Relaxed crystal structures

La4ThSb5 (I4/m), relaxed in r2SCAN:
{"group": "I4/m", "cell": {"a": 10.304, "c": 6.513}, "sites": [["La", "8h", 0.1989, 0.4016, 0], ["Th", "2a", 0, 0, 0], ["Sb", "2b", 0, 0, 0.5], ["Sb", "8h", 0.0986, 0.7054, 0]]}

La4ThSb5 (I4/m), relaxed in PBEsol:
{"group": "I4/m", "cell": {"a": 10.143, "c": 6.414}, "sites": [["La", "8h", 0.199, 0.4014, 0], ["Th", "2a", 0, 0, 0], ["Sb", "2b", 0, 0, 0.5], ["Sb", "8h", 0.0989, 0.7046, 0]]}

Y4HfN5 (I4/m), relaxed in r2SCAN:
{"group": "I4/m", "cell": {"a": 7.598, "c": 4.811}, "sites": [["Y", "8h", 0.2008, 0.3996, 0], ["Hf", "2a", 0, 0, 0], ["N", "2b", 0, 0, 0.5], ["N", "8h", 0.0942, 0.7162, 0]]}
